Relaxed point defects in La3GaO6 (Cmc21)

Each is one defect in a periodic cell, named by the atoms that it adds and removes. Nearby atoms may have rearranged, and its site needn't be the most stable one. Unless it was free, the lattice is the bulk crystal's, which may come from another functional.

One interstitial Cu atom (CuGa6La18O36, charge +1), loosely relaxed in r2SCAN:
61
Lattice="-4.7019 5.9144 -5.6844 -4.7019 -5.9144 -5.6844 -9.4037 0 5.6844" pbc="T T T"
O -10.939 0.203 -9.806
La -9.432 -1.189 -8.492
O -14.1 -0.519 -7.425
O -6.126 -3.1 -7.208
O -8.005 2.857 -7.182
O -7.909 -0.162 -6.956
O -10.897 -0.12 -6.945
La -4.725 -4.699 -5.677
La -9.392 1.253 -5.658
La -6.796 -1.56 -5.453
La -12.273 -1.29 -5.451
La -7.636 4.712 -5.471
La -15.87 -1.21 -5.448
Ga -9.515 -3.726 -5.262
Ga -13.993 2.196 -5.252
Ga -4.695 2.574 -5.197
O -14.01 0.457 -4.651
O -4.705 0.812 -4.403
O -8.106 -2.959 -4.255
O -10.891 -2.883 -4.318
O -14.12 -2.588 -4.282
O -4.691 -2.462 -4.3
O -12.599 3.046 -4.344
O -6.172 3.212 -4.291
O -9.399 3.352 -4.243
O -10.862 0.125 -4.125
O -7.904 0.062 -4.133
O -17.322 0.21 -4.125
La -9.421 -1.262 -2.811
La -2.884 1.227 -2.661
La -12.202 1.3 -2.659
La -11.218 -4.703 -2.646
La -7.613 -4.679 -2.563
La -15.976 1.289 -2.594
La -6.555 1.277 -2.64
Ga -14.107 -2.344 -2.466
Ga -4.72 -2.243 -2.448
Ga -9.396 3.649 -2.413
O -14.106 -0.5 -2.057
O -4.711 -0.507 -1.739
O -12.689 -3.108 -1.527
O -6.15 -3.062 -1.53
O -7.97 2.844 -1.488
O -10.818 2.852 -1.466
O -9.477 -3.339 -1.361
O -14.087 2.553 -1.358
O -4.669 2.554 -1.382
O -10.91 -0.164 -1.285
O -7.925 -0.12 -1.298
O -1.492 -0.143 -1.288
Cu -14.089 0.181 -0.39
La -9.407 1.236 0.017
La -12.001 -1.57 0.213
La -6.529 -1.261 0.186
O -4.789 0.458 1.104
O -10.687 -2.942 1.446
O -12.64 3.213 1.421
O -10.892 0.043 1.55
O -7.922 0.105 1.558
La -9.364 -1.251 2.89
O -7.902 -0.14 4.416

One interstitial Cu atom (CuGa6La18O36, charge +3), loosely relaxed in r2SCAN:
61
Lattice="-4.7019 5.9144 -5.6844 -4.7019 -5.9144 -5.6844 -9.4037 0 5.6844" pbc="T T T"
O -10.897 0.046 -9.81
La -9.388 -1.238 -8.496
O -14.037 -0.587 -7.425
O -8.219 2.739 -7.095
O -7.898 -0.129 -6.922
O -10.853 -0.044 -6.92
La -6.343 -1.236 -5.698
La -4.758 -4.704 -5.605
La -15.956 -1.234 -5.455
La -12.343 -1.24 -5.522
La -9.354 1.093 -5.517
La -7.566 4.587 -5.496
Ga -9.324 -3.603 -5.229
Ga -4.712 2.276 -5.243
O -14.198 0.531 -4.567
O -4.713 0.521 -4.574
O -10.797 -2.832 -4.414
O -12.698 3.079 -4.375
O -7.74 -2.884 -4.296
O -14.1 -2.526 -4.317
O -4.649 -2.53 -4.28
O -6.183 2.981 -4.285
O -9.42 3.303 -4.252
O -17.349 0.137 -4.106
O -11.046 0.123 -4.078
O -7.902 -0.243 -4
Cu -7.399 -1.622 -2.901
La -11.22 -4.704 -2.676
La -7.656 -4.811 -2.637
La -10.111 -1.42 -2.598
La -16 1.336 -2.648
La -6.405 1.301 -2.59
La -2.782 1.325 -2.602
La -12.402 1.383 -2.602
Ga -13.946 -2.179 -2.502
Ga -4.686 -2.21 -2.468
Ga -9.403 3.582 -2.419
O -6.422 -2.791 -1.837
O -12.281 -2.671 -1.781
O -14.17 -0.46 -1.771
O -4.662 -0.501 -1.723
O -15.268 -3.106 -1.52
O -7.829 -0.477 -1.503
O -7.979 2.728 -1.507
O -10.871 2.899 -1.484
O -9.428 -3.476 -1.425
O -14.211 2.611 -1.38
O -4.604 2.559 -1.37
O -1.506 -0.154 -1.276
O -11.025 0.059 -1.186
La -9.438 1.318 0.024
La -6.486 -1.336 0.289
La -12.296 -1.191 0.334
Ga -9.446 -3.659 0.416
O -4.622 0.58 1.164
O -10.831 -2.784 1.363
O -7.878 0.13 1.423
O -12.704 3.096 1.372
O -10.853 0.185 1.58
La -9.408 -1.207 2.852
O -7.921 -0.024 4.371

One interstitial Cu atom (CuGa6La18O36, charge -1), loosely relaxed in r2SCAN:
61
Lattice="-4.7019 5.9144 -5.6844 -4.7019 -5.9144 -5.6844 -9.4037 0 5.6844" pbc="T T T"
O -10.89 0.36 -9.839
La -9.413 -1.208 -8.567
O -14.075 -0.529 -7.369
O -7.91 2.874 -7.158
O -6.067 -3.076 -7.094
O -10.872 -0.16 -6.977
O -7.88 -0.151 -6.992
La -9.372 1.259 -5.674
Ga -9.408 -3.924 -5.508
La -12.166 -1.375 -5.476
La -15.838 -1.265 -5.455
La -7.634 4.764 -5.486
La -6.45 -1.181 -5.385
Ga -14.125 2.238 -5.221
Ga -4.685 2.321 -5.249
Cu -7.226 -4.016 -5.144
O -4.766 0.582 -4.553
O -14.111 0.507 -4.523
O -10.6 -2.878 -4.427
O -6.117 3.208 -4.408
O -12.683 3.024 -4.306
O -14.037 -2.551 -4.224
O -4.549 -2.537 -4.25
O -17.244 0.133 -4.153
O -10.896 0.096 -4.151
O -7.946 0.199 -4.183
O -9.364 3.348 -4.229
O -7.449 -2.535 -3.721
La -9.337 -1.278 -2.862
La -11.183 -4.711 -2.726
La -6.598 1.32 -2.683
La -12.267 1.23 -2.636
La -15.908 1.266 -2.589
La -2.896 1.295 -2.55
La -7.555 -4.575 -2.421
Ga -14.062 -2.268 -2.392
Ga -4.66 -2.278 -2.42
Ga -9.425 3.661 -2.414
O -14.053 -0.537 -1.691
O -4.669 -0.527 -1.746
O -4.971 2.612 -1.655
O -12.614 -3.088 -1.522
O -10.851 2.844 -1.493
O -8.033 2.826 -1.458
O -9.415 -3.378 -1.36
O -5.998 -3.12 -1.376
O -14.07 2.507 -1.408
O -1.383 -0.177 -1.286
O -10.881 -0.148 -1.295
O -7.923 -0.108 -1.306
La -13.908 -4.676 -0.054
La -9.441 1.221 0.004
La -12.254 -1.252 0.225
La -6.597 -1.303 0.2
O -5.162 0.319 1.12
O -10.833 -2.849 1.372
O -12.639 3.087 1.36
O -10.958 0.144 1.574
O -8.023 0.128 1.559
La -9.416 -1.265 2.863
O -7.804 -0.178 4.372

One interstitial Cu atom (CuGa6La18O36, charge -3), loosely relaxed in r2SCAN:
61
Lattice="-4.7019 5.9144 -5.6844 -4.7019 -5.9144 -5.6844 -9.4037 0 5.6844" pbc="T T T"
O -10.968 0.388 -9.837
La -9.453 -1.182 -8.541
O -14.174 -0.549 -7.361
O -7.9 2.923 -7.166
O -6.127 -3.068 -7.064
O -10.854 -0.153 -6.967
O -7.848 -0.118 -7.017
La -9.361 1.285 -5.692
Ga -9.476 -3.881 -5.516
La -12.281 -1.228 -5.463
La -15.874 -1.258 -5.418
La -6.31 -1.051 -5.419
Ga -13.657 1.989 -5.207
Ga -4.769 2.388 -5.21
Cu -7.291 -3.814 -5.112
O -10.805 -2.846 -4.645
O -4.833 0.686 -4.462
O -6.175 3.298 -4.381
O -4.364 -2.552 -4.265
O -14.11 -2.614 -4.174
O -17.308 0.153 -4.16
O -14.146 0.328 -4.182
O -7.891 0.295 -4.234
O -9.387 3.363 -4.202
O -10.918 0.166 -4.138
O -12.532 3.073 -3.847
O -7.14 -2.389 -3.715
La -9.315 -1.252 -3.003
La -11.224 -4.731 -2.779
La -15.933 1.331 -2.682
La -6.599 1.318 -2.627
La -2.93 1.268 -2.614
Ga -4.655 -2.233 -2.461
La -12.283 1.178 -2.468
La -7.591 -4.439 -2.378
Ga -14.092 -2.298 -2.358
Ga -9.476 3.627 -2.381
O -9.58 -3.31 -2.117
O -4.616 -0.483 -1.807
O -4.907 2.594 -1.715
O -12.676 -3.22 -1.544
O -13.91 -0.648 -1.504
O -8.044 2.851 -1.454
O -5.938 -3.071 -1.361
O -14.144 2.467 -1.36
O -10.825 2.793 -1.353
O -10.772 -0.212 -1.313
O -7.903 -0.154 -1.317
O -1.458 -0.165 -1.286
La -14.007 -4.715 -0.062
La -9.404 1.21 0.014
La -12.015 -1.511 0.145
La -3.019 -1.07 0.223
La -6.691 -1.416 0.268
O -5.265 0.302 0.967
O -10.564 -2.969 1.263
O -12.681 3.123 1.356
O -8.103 0.049 1.544
O -10.988 0.08 1.54
La -9.432 -1.336 2.891
O -7.867 -0.236 4.394

One interstitial Cu atom (CuGa6La18O36, charge -2, atomic moments summing to 0.6 μB), loosely relaxed in r2SCAN:
61
Lattice="-4.7019 5.9144 -5.6844 -4.7019 -5.9144 -5.6844 -9.4037 0 5.6844" pbc="T T T"
O -10.892 0.14 -9.797
La -9.378 -1.301 -8.595
O -14.001 -0.596 -7.271
O -6.083 -3.069 -7.162
O -8.015 2.892 -7.171
O -10.848 -0.166 -6.972
O -7.966 -0.244 -6.992
La -4.708 -4.676 -5.669
La -9.333 1.211 -5.666
La -12.068 -1.476 -5.512
La -6.581 -1.296 -5.443
La -15.756 -1.091 -5.391
La -7.628 4.735 -5.424
Ga -9.13 -3.842 -5.273
Ga -5.84 1.668 -5.307
O -14.159 0.607 -4.469
O -10.655 -2.952 -4.351
O -12.674 3.083 -4.383
O -4.734 -2.554 -4.204
O -13.965 -2.489 -4.222
O -10.849 0.049 -4.161
O -4.778 0.435 -4.197
O -9.446 3.319 -4.191
O -7.91 -2.836 -4.146
O -17.283 0.224 -4.142
O -6.301 3.067 -4.062
O -7.922 0.1 -4.043
La -9.391 -1.3 -2.792
La -12.272 1.227 -2.716
La -11.22 -4.633 -2.641
La -7.567 -4.699 -2.526
La -15.944 1.314 -2.539
La -2.941 1.311 -2.548
Ga -4.769 -2.254 -2.374
Ga -14.065 -2.249 -2.387
La -6.534 1.198 -2.414
Ga -9.425 3.618 -2.368
O -13.961 2.617 -1.773
O -14.071 -0.519 -1.666
O -4.808 -0.574 -1.52
O -9.422 -3.426 -1.376
O -12.648 -3.053 -1.45
O -6.136 -3.126 -1.413
O -8.068 2.725 -1.41
O -4.854 2.652 -1.395
O -10.875 2.858 -1.448
O -1.475 -0.179 -1.28
O -10.945 -0.148 -1.274
O -7.988 -0.215 -1.198
Cu -13.2 2.819 -0.126
La -9.506 1.243 0.03
La -6.53 -1.293 0.298
La -12.366 -1.2 0.273
Ga -9.458 -3.595 0.461
O -10.868 -2.749 1.344
O -4.779 0.396 1.364
O -12.439 3.174 1.493
O -10.981 0.192 1.578
O -7.95 0.195 1.56
La -9.414 -1.198 2.844
O -7.855 -0.119 4.413

One interstitial Cu atom (CuGa6La18O36, atomic moments summing to 0.7 μB), loosely relaxed in r2SCAN:
61
Lattice="-4.7019 5.9144 -5.6844 -4.7019 -5.9144 -5.6844 -9.4037 0 5.6844" pbc="T T T"
O -10.89 0.314 -9.849
La -9.395 -1.218 -8.534
O -14.048 -0.534 -7.361
O -7.948 2.849 -7.168
O -6.101 -3.099 -7.064
O -10.881 -0.136 -6.976
O -7.886 -0.126 -6.974
La -9.386 1.267 -5.669
La -12.227 -1.311 -5.456
La -7.567 4.7 -5.504
Cu -7.111 -4.136 -5.36
La -15.851 -1.298 -5.45
La -6.452 -1.153 -5.426
Ga -9.421 -3.727 -5.336
Ga -14.098 2.243 -5.237
Ga -4.673 2.304 -5.24
O -14.076 0.511 -4.522
O -4.736 0.566 -4.533
O -10.768 -2.83 -4.357
O -4.654 -2.519 -4.252
O -12.654 3.047 -4.336
O -6.094 3.163 -4.348
O -7.94 -2.754 -4.184
O -14.078 -2.56 -4.199
O -9.367 3.385 -4.244
O -17.234 0.11 -4.131
O -10.881 0.135 -4.136
O -7.911 0.183 -4.145
La -9.389 -1.244 -2.84
La -11.182 -4.673 -2.685
La -2.884 1.249 -2.584
La -15.893 1.272 -2.6
La -12.263 1.259 -2.627
La -6.549 1.322 -2.627
La -7.598 -4.64 -2.489
Ga -14.092 -2.279 -2.371
Ga -4.677 -2.272 -2.417
Ga -9.393 3.657 -2.414
O -14.111 -0.549 -1.665
O -4.667 -0.531 -1.715
O -12.635 -3.08 -1.495
O -6.097 -3.079 -1.472
O -4.876 2.644 -1.479
O -10.825 2.84 -1.499
O -8.001 2.829 -1.457
O -9.408 -3.376 -1.378
O -14.072 2.512 -1.397
O -1.348 -0.202 -1.306
O -10.894 -0.138 -1.289
O -7.902 -0.127 -1.302
La -13.865 -4.701 -0.036
La -9.409 1.226 0.014
La -12.251 -1.261 0.234
La -6.528 -1.256 0.215
O -4.94 0.48 1.193
O -10.83 -2.866 1.357
O -12.638 3.071 1.38
O -7.945 0.131 1.547
O -10.914 0.124 1.562
La -9.372 -1.268 2.845
O -7.786 -0.182 4.373

One interstitial Cu atom (CuGa6La18O36, charge +2, atomic moments summing to 0.9 μB), loosely relaxed in r2SCAN:
61
Lattice="-4.7019 5.9144 -5.6844 -4.7019 -5.9144 -5.6844 -9.4037 0 5.6844" pbc="T T T"
O -10.901 0.068 -9.819
La -9.407 -1.248 -8.508
O -14.051 -0.573 -7.418
O -8.121 2.757 -7.106
O -7.909 -0.135 -6.952
O -10.861 -0.068 -6.936
La -6.401 -1.256 -5.656
La -4.752 -4.694 -5.62
La -9.353 1.124 -5.555
La -15.951 -1.255 -5.461
La -12.337 -1.243 -5.522
La -7.579 4.605 -5.489
Ga -9.335 -3.63 -5.24
Ga -4.713 2.272 -5.247
O -14.182 0.537 -4.568
O -4.703 0.522 -4.575
O -10.808 -2.839 -4.407
O -12.701 3.088 -4.361
O -7.81 -2.906 -4.316
O -14.098 -2.528 -4.312
O -4.654 -2.537 -4.271
O -6.176 3 -4.3
O -9.417 3.313 -4.256
O -17.344 0.131 -4.115
O -11.028 0.136 -4.095
O -7.869 -0.156 -4.024
Cu -7.305 -1.604 -2.847
La -11.223 -4.69 -2.654
La -9.986 -1.374 -2.661
La -15.976 1.314 -2.653
La -7.643 -4.771 -2.642
La -6.455 1.298 -2.605
La -2.817 1.308 -2.616
La -12.388 1.377 -2.612
Ga -13.974 -2.2 -2.489
Ga -4.659 -2.237 -2.448
Ga -9.411 3.601 -2.424
O -14.177 -0.474 -1.763
O -6.329 -2.853 -1.747
O -12.345 -2.739 -1.728
O -4.657 -0.512 -1.725
O -15.318 -3.113 -1.524
O -7.983 2.765 -1.508
O -10.865 2.885 -1.491
O -9.422 -3.445 -1.419
O -7.903 -0.374 -1.403
O -4.628 2.547 -1.387
O -14.183 2.596 -1.386
O -1.51 -0.148 -1.282
O -11.013 0.023 -1.221
La -9.402 1.273 0.002
La -6.507 -1.295 0.279
La -12.306 -1.208 0.301
Ga -9.441 -3.647 0.418
O -4.669 0.547 1.156
O -10.838 -2.792 1.36
O -12.703 3.095 1.366
O -7.896 0.14 1.487
O -10.865 0.174 1.565
La -9.41 -1.214 2.851
O -7.924 -0.045 4.389

One interstitial N atom (Ga6La18NO36, charge -3), loosely relaxed in r2SCAN:
61
Lattice="-4.7019 5.9144 -5.6844 -4.7019 -5.9144 -5.6844 -9.4037 0 5.6844" pbc="T T T"
O -10.953 0.11 -9.714
La -9.396 -1.312 -8.456
O -14.238 -0.594 -7.323
O -6.19 -3.122 -7.085
O -7.967 2.846 -7.065
O -10.795 -0.408 -6.942
O -7.944 -0.154 -6.888
O -12.361 1.199 -5.782
La -4.775 -4.695 -5.596
La -9.554 1.166 -5.612
La -15.976 -1.278 -5.369
La -12.35 -1.171 -5.377
La -6.487 -1.228 -5.408
La -7.646 4.633 -5.342
Ga -13.94 2.094 -5.206
Ga -4.744 2.228 -5.16
Ga -9.427 -3.692 -5.147
O -14.424 0.411 -4.373
O -10.873 -2.895 -4.257
O -4.789 0.553 -4.344
O -7.991 -2.881 -4.246
O -14.159 -2.601 -4.154
O -4.647 -2.534 -4.187
O -6.16 3.073 -4.239
O -9.474 3.312 -4.152
O -17.391 0.113 -4.059
O -7.92 0.157 -4.061
O -12.736 3.15 -4.039
O -10.832 -0.003 -3.944
La -9.366 -1.31 -2.755
La -15.918 1.218 -2.552
La -11.275 -4.662 -2.537
La -12.32 1.176 -2.508
La -6.555 1.25 -2.533
La -2.912 1.215 -2.546
La -7.611 -4.68 -2.397
Ga -4.641 -2.248 -2.354
Ga -14.156 -2.2 -2.306
Ga -9.488 3.581 -2.315
O -4.663 -0.526 -1.617
O -6.088 -3.034 -1.505
N -14.079 -0.498 -1.511
O -12.768 -3.197 -1.414
O -10.884 2.765 -1.363
O -8.04 2.812 -1.41
O -9.616 -3.307 -1.344
O -14.128 2.544 -1.287
O -4.72 2.457 -1.309
O -10.854 -0.158 -1.188
O -7.88 -0.176 -1.189
O -1.563 -0.175 -1.175
La -9.417 1.231 0.108
La -12.21 -1.4 0.226
La -6.594 -1.357 0.342
O -4.766 0.464 1.21
O -10.749 -2.908 1.408
O -12.693 3.017 1.426
O -10.933 0.092 1.633
O -7.95 0.106 1.627
La -9.45 -1.309 2.936
O -7.973 -0.176 4.485

One interstitial N atom (Ga6La18NO36, charge -1), loosely relaxed in r2SCAN:
61
Lattice="-4.7019 5.9144 -5.6844 -4.7019 -5.9144 -5.6844 -9.4037 0 5.6844" pbc="T T T"
O -10.953 0.171 -9.884
La -9.43 -1.241 -8.589
O -14.094 -0.58 -7.387
O -7.999 2.874 -7.234
O -8.285 -2.69 -7.101
O -10.895 -0.146 -7.022
O -7.9 0.005 -7.027
La -9.408 1.232 -5.709
La -6.715 -1.455 -5.63
La -15.913 -1.281 -5.475
La -12.257 -1.33 -5.541
La -7.619 4.648 -5.516
Ga -4.718 2.26 -5.304
Ga -9.546 -3.75 -5.213
O -14.134 0.532 -4.585
O -4.68 0.545 -4.569
O -12.705 3.066 -4.354
O -6.173 3.062 -4.42
O -10.929 -2.895 -4.272
O -8.102 -2.932 -4.302
O -14.065 -2.532 -4.305
O -4.794 -2.539 -4.294
O -9.433 3.34 -4.274
O -7.945 0.026 -4.191
O -17.293 0.132 -4.174
O -10.924 0.095 -4.177
La -9.459 -1.293 -2.841
La -12.314 1.24 -2.672
La -6.537 1.187 -2.721
La -15.926 1.292 -2.656
La -11.222 -4.711 -2.622
La -7.605 -4.67 -2.635
La -2.886 1.318 -2.638
Ga -13.938 -2.283 -2.471
Ga -4.757 -2.28 -2.458
Ga -9.431 3.611 -2.442
O -14.062 -0.554 -1.762
O -4.782 -0.568 -1.715
O -15.246 -3.22 -1.562
O -6.153 -3.115 -1.504
O -12.509 -3.037 -1.505
O -14.116 2.523 -1.455
O -10.868 2.823 -1.522
O -8.017 2.772 -1.544
O -9.392 -3.416 -1.424
N -4.874 2.511 -1.395
O -7.943 -0.181 -1.326
O -1.522 -0.171 -1.323
O -10.929 -0.128 -1.314
La -14.091 -4.7 -0.03
La -9.414 1.224 -0.025
La -6.554 -1.286 0.188
La -12.362 -1.217 0.219
Ga -9.437 -3.645 0.406
O -4.795 0.438 1.18
O -10.863 -2.818 1.314
O -12.69 3.089 1.271
O -10.911 0.146 1.514
O -7.931 0.119 1.525
La -9.442 -1.244 2.809
O -7.919 -0.177 4.364

One interstitial N atom (Ga6La18NO36, charge +1), loosely relaxed in r2SCAN:
61
Lattice="-4.7019 5.9144 -5.6844 -4.7019 -5.9144 -5.6844 -9.4037 0 5.6844" pbc="T T T"
O -10.996 0.097 -9.852
O -8.067 0.146 -9.549
La -9.711 -1.428 -8.526
N -7.396 -0.716 -8.535
O -14.092 -0.524 -7.375
O -7.851 -0.21 -7.239
O -7.979 2.818 -7.192
O -6.071 -3.087 -7.128
O -10.919 -0.123 -6.968
La -4.764 -4.659 -5.661
La -9.432 1.273 -5.719
La -6.458 -1.314 -5.46
La -7.646 4.666 -5.538
La -15.942 -1.335 -5.397
La -12.308 -1.242 -5.441
Ga -9.422 -3.675 -5.256
Ga -4.734 2.213 -5.295
O -4.752 0.488 -4.567
O -14.123 0.57 -4.541
O -7.963 -2.862 -4.368
O -6.193 3.018 -4.414
O -10.824 -2.828 -4.326
O -4.708 -2.546 -4.264
O -7.911 0.101 -4.28
O -12.649 3.097 -4.323
O -14.107 -2.53 -4.228
O -10.881 0.168 -4.158
O -9.43 3.353 -4.248
La -9.403 -1.252 -2.874
La -6.525 1.184 -2.671
La -11.212 -4.641 -2.568
La -7.611 -4.638 -2.633
La -12.201 1.302 -2.617
La -2.848 1.322 -2.65
La -15.754 1.443 -2.645
Ga -4.707 -2.286 -2.431
Ga -14.071 -2.24 -2.395
Ga -9.366 3.662 -2.413
O -13.973 -0.519 -1.659
O -4.702 -0.55 -1.73
O -12.665 -3.092 -1.461
O -6.129 -3.084 -1.489
O -7.896 2.875 -1.535
O -9.388 -3.349 -1.409
O -4.73 2.469 -1.414
O -14.051 2.57 -1.424
O -10.771 2.86 -1.431
O -10.846 -0.119 -1.305
O -7.897 -0.14 -1.331
O -1.497 -0.105 -1.311
La -9.359 1.247 0.004
La -12.251 -1.244 0.195
La -6.519 -1.249 0.221
Ga -9.362 -3.617 0.419
O -4.727 0.508 1.135
O -10.785 -2.784 1.343
O -12.722 3.01 1.277
O -10.874 0.178 1.542
O -7.886 0.15 1.582
La -9.375 -1.19 2.853
O -7.907 -0.117 4.517

One interstitial N atom (Ga6La18NO36, charge +3), loosely relaxed in r2SCAN:
61
Lattice="-4.7019 5.9144 -5.6844 -4.7019 -5.9144 -5.6844 -9.4037 0 5.6844" pbc="T T T"
O -10.905 -0.082 -9.781
La -9.263 -1.181 -8.45
O -14.258 -0.516 -7.319
O -6.192 -3.082 -7.148
O -8.061 2.945 -7.089
O -10.868 -0.146 -6.95
O -7.918 -0.077 -6.896
La -4.775 -4.762 -5.61
La -9.439 1.246 -5.569
La -12.115 -1.421 -5.461
La -6.62 -1.368 -5.439
Ga -9.389 -3.708 -5.23
Ga -14.029 2.309 -5.233
La -15.564 -0.884 -5.141
O -5.774 2.53 -4.717
N -5.319 1.346 -4.576
O -13.872 0.579 -4.522
O -7.936 -2.959 -4.324
O -12.632 3.103 -4.306
O -10.794 -2.955 -4.232
O -14.023 -2.514 -4.187
O -4.731 -2.43 -4.24
O -10.84 0.015 -4.116
O -9.456 3.35 -4.107
O -7.89 0.102 -4.026
O -17.251 0.361 -4.024
La -9.367 -1.311 -2.764
La -12.323 1.101 -2.687
La -11.227 -4.708 -2.591
La -2.914 1.369 -2.623
La -7.575 -4.699 -2.548
Ga -14.109 -2.353 -2.352
Ga -4.789 -2.206 -2.401
La -6.716 1.243 -2.367
La -15.979 1.458 -2.421
Ga -9.629 3.66 -2.291
O -4.778 -0.424 -1.801
O -14.06 -0.62 -1.658
O -14.025 2.632 -1.675
O -6.179 -3.056 -1.47
O -9.416 -3.435 -1.383
O -12.756 -3.31 -1.429
O -4.809 2.603 -1.363
O -8.217 2.803 -1.399
O -10.899 -0.195 -1.297
O -1.623 -0.064 -1.288
O -11.108 2.882 -1.252
O -7.998 -0.149 -1.144
O -12.793 5.209 -0.979
Ga -12.884 3.319 -0.451
La -12.243 -1.404 0.15
La -9.552 1.265 0.091
La -3.047 -1.151 0.181
La -6.585 -1.304 0.301
O -13.666 1.036 0.502
O -4.712 0.457 1.116
O -10.799 -2.864 1.344
O -12.51 3.339 1.353
O -11.078 0.147 1.544
O -7.989 0.172 1.66
La -9.537 -1.211 2.761

One interstitial N atom (Ga6La18NO36, charge -2, atomic moments summing to 0.8 μB), loosely relaxed in r2SCAN:
61
Lattice="-4.7019 5.9144 -5.6844 -4.7019 -5.9144 -5.6844 -9.4037 0 5.6844" pbc="T T T"
O -10.93 0.134 -9.783
La -9.44 -1.267 -8.503
O -14.047 -0.459 -7.394
O -8.063 2.813 -7.154
O -6.156 -3.108 -7.117
O -10.935 -0.131 -6.931
O -7.973 -0.128 -6.944
La -4.72 -4.645 -5.637
La -9.468 1.255 -5.635
La -7.53 4.578 -5.468
La -15.959 -1.25 -5.43
La -12.331 -1.224 -5.398
La -6.564 -1.222 -5.43
Ga -9.432 -3.646 -5.23
Ga -4.605 2.166 -5.237
Ga -14.134 2.27 -5.207
O -14.171 0.518 -4.528
O -5.033 0.459 -4.41
O -7.986 -2.86 -4.316
O -10.845 -2.8 -4.311
O -6.161 3.049 -4.326
O -12.699 3.085 -4.298
O -9.386 3.425 -4.256
O -14.131 -2.54 -4.201
O -4.747 -2.535 -4.209
O -17.357 0.164 -4.113
O -10.961 0.169 -4.075
O -7.999 0.152 -4.111
La -9.407 -1.257 -2.819
La -7.629 -4.667 -2.605
La -11.264 -4.596 -2.603
La -15.974 1.289 -2.599
La -6.554 1.29 -2.623
La -2.881 1.252 -2.614
Ga -14.162 -2.266 -2.366
Ga -4.767 -2.257 -2.382
La -12.308 1.305 -2.413
Ga -9.345 3.723 -2.424
O -14.201 -0.532 -1.666
O -4.709 -0.544 -1.635
O -10.796 2.955 -1.573
O -6.204 -3.056 -1.464
O -12.715 -3.038 -1.456
O -9.419 -3.397 -1.367
O -4.715 2.515 -1.371
O -14.318 2.594 -1.395
O -7.975 2.895 -1.446
O -10.817 -0.313 -1.301
O -7.933 -0.109 -1.258
O -1.485 -0.124 -1.233
La -9.552 1.242 0.046
O -12.278 1.338 -0.009
La -6.544 -1.214 0.248
La -12.335 -1.136 0.272
O -4.77 0.552 1.189
O -10.878 -2.848 1.369
N -12.722 3.186 1.533
O -7.915 0.183 1.571
O -10.799 0.014 1.701
La -9.368 -1.279 2.911
O -7.894 -0.091 4.426

One interstitial N atom (Ga6La18NO36, atomic moments summing to 0.8 μB), loosely relaxed in r2SCAN:
61
Lattice="-4.7019 5.9144 -5.6844 -4.7019 -5.9144 -5.6844 -9.4037 0 5.6844" pbc="T T T"
O -10.959 0.187 -9.902
La -9.426 -1.17 -8.686
O -14.084 -0.597 -7.355
O -7.996 2.89 -7.245
O -7.897 -0.026 -7.051
O -8.435 -2.63 -7.02
O -10.878 -0.178 -7.031
La -9.411 1.226 -5.726
La -6.678 -1.424 -5.615
La -15.911 -1.282 -5.489
La -12.269 -1.302 -5.515
La -7.618 4.652 -5.526
Ga -4.713 2.267 -5.314
Ga -9.535 -3.778 -5.065
O -14.118 0.519 -4.575
O -4.675 0.555 -4.567
O -12.699 3.057 -4.357
O -6.151 3.08 -4.412
O -8.068 -2.929 -4.265
O -14.086 -2.545 -4.308
O -4.789 -2.513 -4.303
O -9.404 3.331 -4.277
O -10.942 -2.891 -4.235
O -7.939 0.03 -4.21
O -10.917 0.102 -4.179
O -17.316 0.167 -4.211
La -9.45 -1.291 -2.84
La -6.568 1.169 -2.759
La -15.933 1.289 -2.669
La -12.285 1.252 -2.663
La -2.828 1.273 -2.735
La -11.244 -4.724 -2.585
La -7.6 -4.682 -2.602
Ga -14.01 -2.28 -2.476
Ga -4.749 -2.252 -2.466
Ga -9.385 3.605 -2.444
O -14.087 -0.561 -1.744
O -4.765 -0.512 -1.736
O -15.374 -3.188 -1.59
O -12.607 -3.078 -1.502
O -6.134 -3.1 -1.507
O -14.107 2.523 -1.461
O -10.818 2.809 -1.518
O -7.946 2.78 -1.547
O -9.407 -3.419 -1.423
O -1.532 -0.161 -1.36
O -7.922 -0.181 -1.339
O -10.917 -0.147 -1.323
N -4.815 2.476 -1.267
La -14.129 -4.674 -0.072
La -9.395 1.226 -0.045
La -12.35 -1.251 0.178
La -6.553 -1.304 0.204
Ga -9.431 -3.66 0.408
O -4.791 0.399 1.236
O -10.859 -2.826 1.304
O -12.692 3.096 1.287
O -10.907 0.139 1.491
O -7.926 0.116 1.521
La -9.431 -1.264 2.798
O -7.942 -0.193 4.363
